Relaxed structures from a DFT study of the coincidence interface of tetragonal MoSi2(110) with Ru(0001)

They can include metastable forms and reference structures, such as a clean host or a free molecule. Learned potentials proposed many of the starting structures, and made any amorphous part.

A slab (Mo28Ru76Si56), relaxed in r2SCAN with the first 19 atoms held:
160
Lattice="11.2827 3.9183 0 2.2264 11.755 0 0 0 28.3839" pbc="T T F"
Ru 0 0 22.384
Ru 4.274 2.062 22.384
Ru 1.539 2.269 22.384
Ru 8.548 4.125 22.384
Ru 5.813 4.331 22.384
Ru 3.078 4.537 22.384
Ru 10.087 6.393 22.384
Ru 7.352 6.599 22.384
Ru 4.618 6.806 22.384
Ru 1.883 7.012 22.384
Ru 11.626 8.662 22.384
Ru 8.892 8.868 22.384
Ru 6.157 9.074 22.384
Ru 3.422 9.28 22.384
Ru 10.431 11.136 22.384
Ru 7.696 11.343 22.384
Ru 4.961 11.549 22.384
Ru 11.97 13.405 22.384
Ru 9.235 13.611 22.384
Si 1.815 0.788 7.12
Si 4.012 2.061 7.122
Si 4.068 4.706 7.13
Si 8.583 4.707 7.125
Si 1.743 5.977 7.126
Si 6.264 5.978 7.135
Si 10.776 5.979 7.13
Si 1.797 8.622 7.117
Si 6.313 8.623 7.131
Si 10.827 8.622 7.13
Si 3.993 9.896 7.116
Si 8.505 9.893 7.126
Si 8.56 12.542 7.125
Si 10.758 13.814 7.128
Mo 1.778 3.384 7.21
Mo 6.301 3.383 7.209
Mo 4.032 7.298 7.209
Mo 8.544 7.3 7.217
Mo 6.275 11.22 7.208
Mo 10.791 11.217 7.206
Mo 13.041 15.138 7.209
Mo 2.912 1.423 9.389
Si 0.668 2.742 9.367
Si 5.189 2.736 9.359
Si 2.894 4.03 9.36
Si 7.414 4.028 9.361
Mo 5.166 5.337 9.401
Mo 9.678 5.345 9.398
Si 2.919 6.651 9.361
Si 7.431 6.656 9.376
Si 5.142 7.939 9.368
Si 9.655 7.947 9.374
Mo 2.896 9.257 9.385
Mo 7.408 9.259 9.398
Mo 11.927 9.262 9.395
Si 5.164 10.573 9.362
Si 9.674 10.571 9.355
Si 2.868 11.864 9.362
Si 7.389 11.861 9.359
Si 11.901 11.861 9.355
Mo 9.659 13.176 9.395
Si 11.93 14.496 9.365
Si 1.777 0.769 11.643
Si 4.026 2.065 11.61
Mo 1.782 3.4 11.636
Mo 6.312 3.374 11.642
Si 10.796 6 11.635
Mo 4.035 7.284 11.645
Si 1.788 8.615 11.591
Si 6.273 8.599 11.649
Si 4.011 9.912 11.629
Mo 6.28 11.21 11.632
Mo 10.776 11.211 11.635
Si 10.798 13.831 11.644
Mo 13.034 15.144 11.629
Si 4.048 4.684 11.669
Si 8.561 4.696 11.664
Si 1.774 5.991 11.652
Si 6.298 5.992 11.668
Mo 8.538 7.307 11.652
Si 10.802 8.609 11.652
Si 8.521 9.9 11.679
Si 8.528 12.52 11.654
Si 11.96 11.888 13.717
Mo 2.912 1.41 13.814
Si 0.73 2.635 13.818
Si 5.106 2.693 13.807
Mo 2.879 9.26 13.83
Si 5.106 10.67 13.83
Si 7.464 3.929 13.92
Mo 5.216 5.295 13.87
Mo 9.679 5.4 13.875
Si 5.052 8.014 13.916
Mo 7.36 9.211 13.885
Mo 11.922 9.296 13.867
Mo 9.68 13.164 13.858
Si 2.904 6.606 14.005
Si 7.428 6.636 14.003
Si 9.711 7.992 13.952
Si 9.631 10.597 13.996
Si 2.828 11.843 14.032
Si 11.95 14.488 14.037
Si 2.919 4.08 14.053
Si 7.425 11.819 14.052
Ru 7.296 5.033 16.012
Ru 11.445 7.161 15.988
Ru 6.029 7.402 15.973
Ru 4.858 9.889 16.027
Ru 5.774 2.776 16.06
Ru 8.747 7.344 16.056
Ru 3.331 7.666 16.134
Ru 10.27 9.574 16.125
Ru 11.824 11.809 16.109
Ru 1.504 0.719 16.185
Ru 2.949 2.909 16.178
Ru 10.028 4.724 16.242
Ru 1.819 5.408 16.189
Ru 2.116 10.23 16.159
Ru 9.09 12.015 16.184
Ru 6.353 12.272 16.176
Ru 10.682 14.32 16.166
Ru 4.43 5.232 16.256
Ru 7.62 9.856 16.274
Ru 4.31 2.082 18.228
Ru 1.499 2.303 18.227
Ru 8.537 4.147 18.247
Ru 5.826 4.335 18.218
Ru 10.088 6.397 18.214
Ru 7.359 6.601 18.234
Ru 4.644 6.825 18.24
Ru 1.889 7.024 18.215
Ru 6.156 9.064 18.227
Ru 10.432 11.127 18.222
Ru 4.964 11.5 18.225
Ru 11.975 13.402 18.219
Ru 3.062 4.526 18.322
Ru 11.627 8.665 18.252
Ru 8.89 8.848 18.255
Ru 3.426 9.278 18.252
Ru 7.697 11.376 18.328
Ru 2.252 11.748 18.312
Ru 9.242 13.613 18.262
Ru 1.439 0.695 20.352
Ru 5.707 2.758 20.355
Ru 2.963 2.945 20.357
Ru 9.973 4.823 20.362
Ru 7.236 5.027 20.358
Ru 4.52 5.229 20.358
Ru 1.757 5.441 20.368
Ru 11.504 7.083 20.351
Ru 8.776 7.279 20.363
Ru 6.053 7.492 20.357
Ru 3.309 7.699 20.357
Ru 10.319 9.558 20.353
Ru 7.577 9.754 20.363
Ru 4.851 9.958 20.353
Ru 2.116 10.16 20.369
Ru 11.86 11.824 20.366
Ru 9.14 12.038 20.37
Ru 6.375 12.246 20.357
Ru 10.667 14.301 20.355

A slab (Mo27Ru76Si54), relaxed in r2SCAN with the first 19 atoms held:
157
Lattice="11.2827 3.9183 0 2.2264 11.755 0 0 0 28.3839" pbc="T T F"
Ru 0 0 22.384
Ru 4.274 2.062 22.384
Ru 1.539 2.269 22.384
Ru 8.548 4.125 22.384
Ru 5.813 4.331 22.384
Ru 3.078 4.537 22.384
Ru 10.087 6.393 22.384
Ru 7.352 6.599 22.384
Ru 4.618 6.806 22.384
Ru 1.883 7.012 22.384
Ru 11.626 8.662 22.384
Ru 8.892 8.868 22.384
Ru 6.157 9.074 22.384
Ru 3.422 9.28 22.384
Ru 10.431 11.136 22.384
Ru 7.696 11.343 22.384
Ru 4.961 11.549 22.384
Ru 11.97 13.405 22.384
Ru 9.235 13.611 22.384
Si 4.773 5.038 7.248
Si 6.972 6.31 7.249
Si 4.71 10.226 7.249
Si 2.532 1.119 7.266
Si 4.725 2.39 7.265
Mo 2.495 3.71 7.348
Mo 7.008 3.712 7.331
Si 9.298 5.045 7.251
Si 2.462 6.304 7.287
Si 11.492 6.317 7.252
Mo 4.741 7.633 7.35
Mo 9.255 7.654 7.345
Si 11.547 8.949 7.285
Si 2.512 8.955 7.251
Si 7.024 8.961 7.281
Si 9.222 10.235 7.282
Mo 11.514 11.53 7.345
Mo 2.475 11.553 7.332
Mo 6.988 11.555 7.346
Si 9.276 12.866 7.25
Si 11.469 14.139 7.25
Mo 3.628 1.754 9.543
Si 1.38 3.062 9.507
Si 5.903 3.069 9.485
Si 3.613 4.353 9.502
Si 8.126 4.356 9.494
Mo 5.866 5.683 9.513
Mo 10.393 5.687 9.508
Si 3.632 6.986 9.516
Si 8.146 6.993 9.491
Si 5.854 8.281 9.512
Si 10.369 8.282 9.512
Mo 3.617 9.582 9.515
Si 5.87 10.91 9.5
Si 10.4 10.903 9.51
Si 3.58 12.195 9.484
Si 8.102 12.202 9.505
Si 12.622 12.191 9.494
Mo 10.373 13.497 9.506
Si 12.64 14.827 9.496
Mo 1.37 5.655 9.557
Mo 8.117 9.61 9.552
Si 2.489 1.097 11.746
Si 4.767 2.411 11.745
Mo 7.03 3.721 11.685
Si 6.995 6.319 11.74
Si 2.486 8.946 11.749
Mo 2.45 11.545 11.691
Mo 2.511 3.686 11.833
Si 4.772 4.982 11.791
Si 9.258 5.016 11.763
Si 2.492 6.31 11.822
Si 11.541 6.295 11.796
Mo 4.746 7.637 11.803
Mo 9.261 7.634 11.763
Si 11.52 8.92 11.814
Si 7.001 8.956 11.824
Si 4.711 10.275 11.798
Si 9.257 10.273 11.8
Mo 6.969 11.573 11.823
Mo 11.512 11.552 11.762
Si 9.227 12.887 11.789
Si 11.502 14.168 11.764
Mo 5.906 5.57 13.936
Mo 10.38 5.698 13.942
Si 8.05 6.911 13.95
Mo 10.368 13.478 13.932
Mo 1.294 5.743 14.009
Si 3.707 6.795 14.017
Si 10.383 8.22 14.036
Mo 8.224 9.551 13.987
Mo 3.578 9.677 13.954
Si 12.701 12.277 13.979
Si 7.812 12.654 14.023
Si 12.649 14.928 14.026
Si 1.64 2.595 14.06
Si 3.946 3.849 14.05
Si 8.106 4.248 14.072
Si 5.845 8.482 14.069
Si 10.408 10.957 14.062
Si 5.502 11.39 14.058
Ru 1.46 0.617 15.537
Ru 5.678 2.819 15.541
Ru 11.572 7.135 16.02
Ru 9.084 11.935 15.969
Ru 2.99 2.985 16.115
Ru 8.843 7.287 16.113
Ru 3.252 7.734 16.107
Ru 10.327 9.558 16.087
Ru 11.799 11.857 16.125
Ru 6.437 12.229 16.108
Ru 9.964 4.724 16.217
Ru 7.237 5.066 16.207
Ru 4.489 5.236 16.161
Ru 6.036 7.41 16.167
Ru 4.89 9.952 16.173
Ru 2.098 10.166 16.183
Ru 10.697 14.371 16.239
Ru 1.843 5.396 16.321
Ru 7.507 9.759 16.294
Ru 4.306 2.067 18.206
Ru 1.527 2.237 18.191
Ru 5.816 4.304 18.231
Ru 10.123 6.383 18.228
Ru 4.599 6.817 18.24
Ru 11.609 8.657 18.25
Ru 10.416 11.13 18.238
Ru 7.702 11.378 18.243
Ru 4.949 11.584 18.202
Ru 2.27 11.755 18.224
Ru 9.209 13.624 18.204
Ru 8.533 4.143 18.339
Ru 3.098 4.483 18.323
Ru 7.386 6.621 18.264
Ru 1.872 7.028 18.274
Ru 8.897 8.856 18.259
Ru 6.131 9.048 18.315
Ru 3.431 9.289 18.276
Ru 11.951 13.386 18.273
Ru 5.699 2.742 20.336
Ru 11.525 7.07 20.346
Ru 9.118 12.041 20.348
Ru 6.384 12.245 20.349
Ru 1.428 0.689 20.354
Ru 2.965 2.917 20.355
Ru 10.001 4.82 20.363
Ru 7.225 5.022 20.369
Ru 4.512 5.219 20.352
Ru 1.764 5.43 20.364
Ru 8.795 7.28 20.365
Ru 6.038 7.482 20.373
Ru 3.31 7.698 20.359
Ru 10.313 9.561 20.363
Ru 7.588 9.764 20.363
Ru 4.839 9.989 20.364
Ru 2.113 10.181 20.354
Ru 11.842 11.82 20.372
Ru 10.642 14.287 20.369

A slab (Mo29Ru76Si58), relaxed in r2SCAN with the first 19 atoms held:
163
Lattice="11.2827 3.9183 0 2.2264 11.755 0 0 0 28.3839" pbc="T T F"
Ru 0 0 22.384
Ru 4.274 2.062 22.384
Ru 1.539 2.269 22.384
Ru 8.548 4.125 22.384
Ru 5.813 4.331 22.384
Ru 3.078 4.537 22.384
Ru 10.087 6.393 22.384
Ru 7.352 6.599 22.384
Ru 4.618 6.806 22.384
Ru 1.883 7.012 22.384
Ru 11.626 8.662 22.384
Ru 8.892 8.868 22.384
Ru 6.157 9.074 22.384
Ru 3.422 9.28 22.384
Ru 10.431 11.136 22.384
Ru 7.696 11.343 22.384
Ru 4.961 11.549 22.384
Ru 11.97 13.405 22.384
Ru 9.235 13.611 22.384
Si 5.942 5.88 6.645
Si 1.501 0.687 6.729
Si 3.682 1.957 6.717
Si 3.735 4.6 6.657
Si 8.272 4.618 6.657
Si 1.399 5.868 6.73
Si 10.467 5.887 6.704
Si 6.006 8.536 6.71
Si 3.683 9.798 6.656
Si 8.193 9.803 6.748
Si 8.231 12.428 6.705
Si 12.746 12.435 6.67
Si 10.429 13.699 6.697
Mo 1.447 3.283 6.805
Mo 5.972 3.266 6.752
Mo 3.699 7.194 6.756
Mo 8.231 7.219 6.803
Si 10.497 8.515 6.775
Mo 5.957 11.125 6.8
Mo 10.461 11.095 6.813
Mo 12.725 15.045 6.768
Si 4.863 2.624 8.926
Si 2.567 3.927 8.921
Si 7.097 3.929 8.875
Mo 4.835 5.244 8.908
Mo 9.357 5.245 8.942
Si 2.581 6.551 8.926
Si 7.113 6.562 8.937
Si 4.828 7.859 8.898
Mo 2.581 9.159 8.903
Si 11.56 11.749 8.944
Si 2.55 11.764 8.939
Si 11.617 14.393 8.916
Mo 2.596 1.34 9
Si 11.64 6.563 8.976
Si 9.323 7.847 9.003
Mo 11.603 9.147 9.037
Mo 7.091 9.158 9.001
Si 4.845 10.48 8.961
Si 9.347 10.466 8.998
Si 7.074 11.759 8.957
Mo 9.33 13.066 8.964
Si 12.842 12.385 11.036
Mo 5.999 3.275 11.112
Si 3.729 4.68 11.058
Si 5.962 5.885 11.118
Si 10.417 5.89 11.14
Mo 3.7 7.244 11.132
Si 10.398 13.811 11.117
Mo 12.709 15.016 11.124
Si 1.466 0.649 11.227
Si 8.213 4.554 11.212
Mo 8.141 7.143 11.225
Si 5.913 8.492 11.244
Si 3.686 9.838 11.243
Mo 5.925 11.111 11.185
Mo 10.485 11.128 11.228
Si 3.762 1.893 11.291
Mo 1.547 3.328 11.269
Si 10.425 8.515 11.328
Si 8.211 12.38 11.327
Si 1.405 5.915 11.362
Si 8.163 9.786 11.37
Si 11.564 12.697 12.877
Si 11.701 6.211 13.143
Mo 4.484 3.6 13.185
Mo 9.429 5.103 13.325
Mo 3.272 5.906 13.377
Si 4.771 10.621 13.386
Mo 2.579 1.338 13.55
Mo 6.857 9.145 13.509
Mo 2.609 9.243 13.509
Mo 9.273 13.19 13.511
Si 7.194 3.862 13.575
Mo 11.513 9.033 13.571
Si 4.721 7.95 13.828
Si 7.758 6.873 13.947
Si 2.618 11.764 14.092
Si 2.151 3.768 14.219
Si 9.103 9.089 14.214
Si 7.658 11.298 14.177
Si 11.745 14.602 14.191
Si 5.582 5.649 14.28
Si 1.507 7.159 14.423
Si 10.413 11.188 14.403
Si 10.136 7.026 14.543
Si 4.781 1.715 14.562
Ru 4.843 9.872 15.628
Ru 7.424 5.067 15.69
Ru 6.076 7.512 15.907
Ru 3.321 7.698 15.978
Ru 3.026 2.842 16.147
Ru 5.904 2.898 16.11
Ru 10.041 4.835 16.102
Ru 1.823 5.41 16.113
Ru 2.108 10.182 16.103
Ru 1.479 0.696 16.171
Ru 4.458 5.21 16.204
Ru 11.697 7.153 16.181
Ru 10.36 9.566 16.221
Ru 7.576 9.751 16.17
Ru 6.291 12.08 16.167
Ru 9.087 12.083 16.187
Ru 10.649 14.297 16.208
Ru 8.743 7.364 16.277
Ru 11.806 11.894 16.313
Ru 0.009 0.006 18.24
Ru 8.545 4.191 18.197
Ru 5.839 4.36 18.25
Ru 10.126 6.377 18.246
Ru 7.293 6.569 18.244
Ru 4.622 6.826 18.189
Ru 1.919 7.007 18.248
Ru 6.121 9.059 18.207
Ru 3.447 9.272 18.185
Ru 4.322 2.057 18.261
Ru 1.573 2.243 18.261
Ru 3.072 4.512 18.29
Ru 11.65 8.679 18.275
Ru 8.891 8.906 18.3
Ru 10.394 11.141 18.306
Ru 7.674 11.328 18.269
Ru 4.909 11.485 18.255
Ru 11.99 13.463 18.284
Ru 9.211 13.631 18.284
Ru 6.033 7.5 20.349
Ru 3.322 7.71 20.344
Ru 4.847 9.941 20.343
Ru 1.423 0.681 20.367
Ru 5.707 2.764 20.367
Ru 2.977 2.942 20.36
Ru 9.971 4.807 20.354
Ru 7.247 5.023 20.352
Ru 4.51 5.236 20.362
Ru 1.773 5.438 20.366
Ru 11.529 7.081 20.358
Ru 8.775 7.274 20.355
Ru 10.328 9.556 20.385
Ru 7.56 9.76 20.365
Ru 2.142 10.175 20.364
Ru 11.865 11.827 20.368
Ru 9.11 12.034 20.381
Ru 6.378 12.225 20.358
Ru 10.655 14.326 20.353

A slab (Mo28Ru76Si56), relaxed in r2SCAN with the first 19 atoms held:
160
Lattice="11.2827 3.9183 0 2.2264 11.755 0 0 0 28.3839" pbc="T T F"
Ru 0 0 22.384
Ru 4.274 2.062 22.384
Ru 1.539 2.269 22.384
Ru 8.548 4.125 22.384
Ru 5.813 4.331 22.384
Ru 3.078 4.537 22.384
Ru 10.087 6.393 22.384
Ru 7.352 6.599 22.384
Ru 4.618 6.806 22.384
Ru 1.883 7.012 22.384
Ru 11.626 8.662 22.384
Ru 8.892 8.868 22.384
Ru 6.157 9.074 22.384
Ru 3.422 9.28 22.384
Ru 10.431 11.136 22.384
Ru 7.696 11.343 22.384
Ru 4.961 11.549 22.384
Ru 11.97 13.405 22.384
Ru 9.235 13.611 22.384
Si 0.438 1.634 7.136
Si 5.001 4.278 7.131
Si 9.524 4.28 7.131
Si 2.679 5.549 7.127
Si 7.199 5.552 7.127
Si 2.734 8.198 7.126
Si 7.253 8.197 7.118
Si 11.769 8.197 7.132
Si 4.932 9.47 7.129
Si 9.45 9.47 7.117
Si 4.984 12.118 7.126
Si 9.498 12.117 7.121
Si 7.177 13.39 7.131
Si 11.695 13.39 7.124
Mo 2.718 2.956 7.218
Mo 7.235 2.958 7.212
Mo 4.965 6.874 7.207
Mo 9.489 6.872 7.211
Mo 2.701 10.794 7.21
Mo 7.215 10.794 7.21
Mo 11.732 10.794 7.209
Si 1.605 2.312 9.377
Si 6.125 2.316 9.368
Si 3.829 3.603 9.375
Si 8.351 3.604 9.362
Mo 1.582 4.915 9.399
Mo 6.101 4.919 9.396
Mo 10.622 4.912 9.402
Si 3.848 6.227 9.355
Si 8.376 6.226 9.362
Si 1.563 7.518 9.36
Si 6.075 7.518 9.356
Si 10.599 7.514 9.369
Mo 3.833 8.832 9.396
Mo 8.353 8.832 9.386
Si 10.621 10.148 9.363
Si 6.104 10.152 9.366
Si 3.814 11.439 9.362
Si 8.324 11.439 9.363
Mo 6.078 12.756 9.399
Mo 10.595 12.752 9.391
Si 12.872 14.066 9.36
Mo 7.239 2.975 11.638
Mo 4.951 6.868 11.635
Mo 9.492 6.859 11.647
Si 7.245 8.19 11.592
Si 4.972 9.488 11.644
Si 9.467 9.487 11.63
Mo 2.713 10.785 11.643
Mo 7.208 10.801 11.63
Mo 11.737 10.785 11.633
Si 9.46 12.1 11.644
Si 7.196 13.413 11.636
Si 11.71 13.395 11.611
Si 0.472 1.649 11.669
Mo 2.712 2.964 11.653
Si 4.976 4.266 11.652
Si 9.506 4.259 11.671
Si 2.695 5.557 11.68
Si 7.231 5.566 11.653
Si 2.702 8.177 11.656
Si 11.73 8.174 11.65
Si 4.961 12.108 11.665
Si 6.134 7.544 13.717
Si 6.187 2.211 13.821
Mo 8.336 8.836 13.832
Si 10.562 10.247 13.827
Mo 10.595 12.741 13.814
Si 12.79 14.023 13.809
Si 3.887 3.651 13.95
Mo 1.534 4.869 13.885
Mo 10.675 4.871 13.871
Mo 6.098 4.953 13.867
Si 10.51 7.589 13.917
Mo 3.856 8.822 13.859
Si 3.864 11.341 13.921
Mo 6.079 12.813 13.876
Si 1.603 2.296 14.002
Si 8.362 6.184 14.007
Si 3.806 6.255 13.997
Si 6.126 10.145 14.036
Si 8.286 11.42 14.036
Si 8.376 3.657 14.051
Si 1.6 7.476 14.053
Ru 1.479 0.699 16.01
Ru 5.628 2.827 15.991
Ru 11.493 6.986 15.974
Ru 10.324 9.473 16.026
Ru 2.928 3.011 16.055
Ru 4.454 5.24 16.127
Ru 8.796 7.249 16.134
Ru 6.009 7.478 16.112
Ru 2.184 10.198 16.058
Ru 7.283 4.992 16.189
Ru 3.273 7.68 16.185
Ru 7.581 9.815 16.159
Ru 4.865 9.987 16.165
Ru 11.819 11.858 16.176
Ru 6.438 12.147 16.243
Ru 9.195 12.058 16.186
Ru 10.641 14.248 16.177
Ru 9.894 4.816 16.258
Ru 1.804 5.522 16.272
Ru 4.272 2.064 18.215
Ru 1.543 2.268 18.234
Ru 10.111 6.411 18.241
Ru 7.356 6.609 18.216
Ru 4.617 6.794 18.223
Ru 11.623 8.65 18.227
Ru 6.159 9.07 18.22
Ru 10.431 11.086 18.225
Ru 4.948 11.57 18.247
Ru 2.237 11.757 18.218
Ru 12.004 13.423 18.229
Ru 9.193 13.643 18.227
Ru 8.528 4.111 18.322
Ru 5.811 4.332 18.253
Ru 3.074 4.515 18.254
Ru 1.881 7.043 18.328
Ru 8.893 8.863 18.252
Ru 3.426 9.281 18.262
Ru 7.719 11.333 18.313
Ru 1.421 0.696 20.358
Ru 5.689 2.751 20.351
Ru 2.961 2.947 20.363
Ru 9.988 4.816 20.358
Ru 7.226 5.028 20.368
Ru 4.504 5.226 20.353
Ru 1.763 5.422 20.362
Ru 11.521 7.078 20.357
Ru 8.777 7.286 20.357
Ru 6.046 7.492 20.366
Ru 3.326 7.707 20.369
Ru 10.319 9.544 20.352
Ru 7.584 9.747 20.369
Ru 4.852 9.97 20.355
Ru 2.119 10.182 20.355
Ru 11.844 11.832 20.357
Ru 9.133 12.036 20.352
Ru 6.384 12.246 20.362
Ru 10.657 14.286 20.357

A periodic cell (Mo42Ru76Si84), relaxed in r2SCAN with the first 40 atoms held:
202
Lattice="11.2827 3.9183 0 2.2264 11.755 0 -0.1415 0.4858 22.0889" pbc="T T T"
Si 0.36 1.675 1.023
Si 4.887 4.339 0.997
Si 9.484 4.311 0.988
Si 2.679 5.562 1.033
Si 4.881 9.514 1.034
Si 9.408 9.545 1.039
Si 9.398 12.074 0.994
Si 7.259 8.144 1.123
Si 2.605 8.161 1.101
Si 4.858 12.226 1.115
Mo 2.639 2.992 1.179
Mo 7.18 2.993 1.218
Si 7.205 5.49 1.219
Mo 4.951 6.94 1.153
Mo 9.431 6.894 1.201
Mo 2.637 10.765 1.158
Mo 11.673 10.782 1.167
Mo 7.1 10.856 1.16
Si 7.207 13.459 1.219
Si 11.587 13.522 1.216
Si 11.642 8.19 1.314
Ru 8.414 4.146 20.926
Ru 3.049 4.601 20.928
Ru 4.517 6.763 20.861
Ru 10.327 11.201 20.942
Ru 7.718 11.385 20.851
Ru 2.118 11.882 20.87
Ru 1.459 2.294 20.98
Ru 5.794 4.339 20.956
Ru 10.044 6.391 20.962
Ru 1.868 7.049 20.979
Ru 11.603 8.72 21.002
Ru 8.821 8.961 20.995
Ru 9.198 13.716 20.954
Ru 4.152 2.087 21.053
Ru 7.291 6.722 21.093
Ru 3.401 9.275 21.081
Ru 4.854 11.588 21.111
Ru 11.992 13.379 21.135
Ru 6.128 9.218 21.152
Si 1.524 2.329 3.395
Si 6.065 2.341 3.423
Si 3.782 3.634 3.385
Si 8.309 3.631 3.392
Mo 1.535 4.946 3.405
Mo 6.035 4.947 3.41
Mo 10.565 4.934 3.411
Si 8.309 6.248 3.408
Si 3.795 6.258 3.361
Si 1.508 7.546 3.387
Si 10.523 7.539 3.442
Si 6.035 7.556 3.389
Mo 3.777 8.852 3.389
Mo 8.279 8.872 3.393
Si 6.02 10.169 3.367
Si 10.545 10.169 3.384
Si 3.752 11.46 3.373
Si 8.261 11.471 3.367
Mo 6.005 12.783 3.397
Mo 10.534 12.758 3.401
Si 12.808 14.081 3.399
Si 2.657 8.211 5.647
Si 7.168 8.217 5.649
Si 4.888 9.505 5.647
Si 0.392 1.664 5.657
Mo 2.657 2.982 5.663
Mo 7.177 2.98 5.665
Si 4.92 4.294 5.664
Si 9.444 4.291 5.659
Si 2.645 5.589 5.665
Si 7.154 5.587 5.656
Mo 4.905 6.899 5.66
Mo 9.42 6.901 5.668
Si 11.694 8.214 5.665
Si 9.404 9.51 5.654
Mo 2.638 10.815 5.66
Mo 7.15 10.82 5.658
Mo 11.67 10.816 5.661
Si 4.898 12.129 5.658
Si 9.414 12.127 5.657
Si 7.13 13.425 5.661
Si 11.651 13.419 5.65
Si 1.539 2.334 7.934
Si 6.058 2.339 7.931
Si 3.77 3.629 7.935
Si 8.296 3.631 7.924
Mo 1.521 4.94 7.921
Mo 6.039 4.942 7.92
Mo 10.56 4.938 7.923
Si 8.306 6.247 7.926
Si 3.782 6.25 7.916
Si 1.507 7.545 7.917
Si 6.016 7.544 7.916
Si 10.541 7.541 7.932
Mo 3.77 8.857 7.918
Mo 8.289 8.857 7.913
Si 6.034 10.175 7.925
Si 10.555 10.17 7.925
Si 3.755 11.465 7.923
Si 8.265 11.466 7.922
Mo 6.015 12.78 7.921
Mo 10.532 12.777 7.916
Si 12.806 14.088 7.92
Si 7.186 8.218 10.138
Si 0.406 1.67 10.214
Mo 2.65 2.988 10.193
Mo 7.176 2.999 10.18
Si 4.918 4.293 10.194
Si 9.448 4.287 10.214
Si 2.632 5.581 10.22
Si 7.164 5.588 10.197
Mo 4.891 6.893 10.177
Mo 9.43 6.885 10.187
Si 2.645 8.205 10.196
Si 11.674 8.202 10.192
Si 4.903 9.51 10.187
Si 9.4 9.51 10.173
Mo 2.648 10.811 10.185
Mo 7.144 10.824 10.171
Mo 11.675 10.811 10.171
Si 4.901 12.135 10.209
Si 9.401 12.126 10.189
Si 7.128 13.432 10.182
Si 11.644 13.416 10.157
Si 6.069 7.566 12.267
Mo 1.476 4.898 12.428
Mo 10.609 4.901 12.421
Mo 6.037 4.976 12.413
Mo 3.788 8.847 12.403
Mo 8.278 8.864 12.38
Si 10.505 10.266 12.363
Mo 6.017 12.83 12.423
Mo 10.53 12.764 12.363
Si 8.35 13.99 12.366
Si 12.729 14.053 12.36
Si 1.544 2.325 12.547
Si 3.823 3.676 12.483
Si 8.301 6.213 12.544
Si 3.748 6.278 12.544
Si 10.45 7.615 12.455
Si 3.795 11.37 12.467
Si 8.311 3.683 12.586
Si 1.538 7.501 12.586
Si 6.066 10.165 12.559
Si 8.225 11.445 12.591
Ru 5.565 2.868 14.531
Ru 11.431 7.026 14.516
Ru 2.875 3.051 14.589
Ru 10.267 9.524 14.579
Ru 2.124 10.241 14.618
Ru 3.647 12.493 14.562
Ru 7.232 5.046 14.729
Ru 4.406 5.279 14.688
Ru 8.737 7.286 14.676
Ru 5.953 7.528 14.668
Ru 3.227 7.726 14.741
Ru 7.515 9.854 14.707
Ru 4.817 10.034 14.69
Ru 11.765 11.906 14.715
Ru 9.144 12.1 14.743
Ru 10.586 14.284 14.717
Ru 9.84 4.862 14.817
Ru 1.756 5.564 14.81
Ru 6.384 12.2 14.801
Ru 4.205 2.101 16.768
Ru 1.482 2.315 16.776
Ru 5.778 4.367 16.798
Ru 3.003 4.555 16.79
Ru 10.051 6.473 16.783
Ru 7.298 6.667 16.767
Ru 4.566 6.846 16.768
Ru 11.57 8.693 16.761
Ru 8.838 8.908 16.794
Ru 6.089 9.119 16.771
Ru 3.377 9.336 16.799
Ru 10.39 11.12 16.759
Ru 4.898 11.599 16.797
Ru 2.184 11.802 16.765
Ru 11.958 13.463 16.776
Ru 9.14 13.705 16.772
Ru 8.452 4.144 16.869
Ru 1.823 7.089 16.869
Ru 7.658 11.374 16.857
Ru 9.9 4.872 18.813
Ru 4.453 5.238 18.801
Ru 9.106 12.102 18.801
Ru 5.6 2.784 18.894
Ru 2.899 2.992 18.87
Ru 7.167 5.127 18.911
Ru 1.709 5.48 18.901
Ru 11.469 7.126 18.899
Ru 8.721 7.338 18.877
Ru 5.987 7.552 18.91
Ru 3.273 7.772 18.879
Ru 10.26 9.58 18.903
Ru 7.507 9.773 18.887
Ru 4.794 10.012 18.894
Ru 2.071 10.227 18.902
Ru 11.78 11.879 18.871
Ru 6.317 12.281 18.905
Ru 3.604 12.483 18.874
Ru 10.644 14.297 18.898
